Relaxed point defects in Ga2SnBeAs4 (I-4)

Each is one defect in a periodic cell, named by the atoms that it adds and removes. Nearby atoms may have rearranged, and its site needn't be the most stable one. Unless it was free, the lattice is the bulk crystal's, which may come from another functional.

One interstitial H atom (As16Be4Ga8HSn4), relaxed in r2SCAN with the lattice free:
33
Lattice="5.6618 5.6672 0.0043 5.7147 -5.7201 -0.0429 -0.0408 17.0337 -11.2524" pbc="T T T"
As 7.309 18.029 -9.958
As 7.067 12.622 -9.752
As 9.781 15.855 -9.807
As 4.201 15.77 -9.74
H 6.204 19.191 -9.459
Be 8.476 11.349 -8.496
Ga 5.634 14.199 -8.476
Be 2.818 11.351 -8.379
Ga 5.423 8.747 -8.349
As 4.045 7.089 -7.17
As 1.516 9.947 -7.171
As 7.201 9.972 -7.173
As 4.072 12.799 -7.17
Sn 5.665 5.664 -5.683
Ga 8.495 8.503 -5.671
Ga 2.781 8.523 -5.614
Sn 5.636 11.388 -5.616
As 4.254 4.11 -4.127
As 7.085 7.21 -4.142
As 1.362 7.275 -4.055
As 4.224 9.803 -4.095
Be 5.667 8.487 -2.905
Be 5.659 2.834 -2.836
Ga 2.818 5.678 -2.849
Ga 8.506 5.65 -2.839
As 6.969 -1.518 -1.668
As 10.135 1.385 -1.659
As 4.407 1.418 -1.555
As 6.931 4.23 -1.546
Ga 5.689 -0.119 -0.126
Sn 8.599 2.809 -0.109
Sn 2.81 2.838 -0.025
Ga 5.666 5.706 -0.025
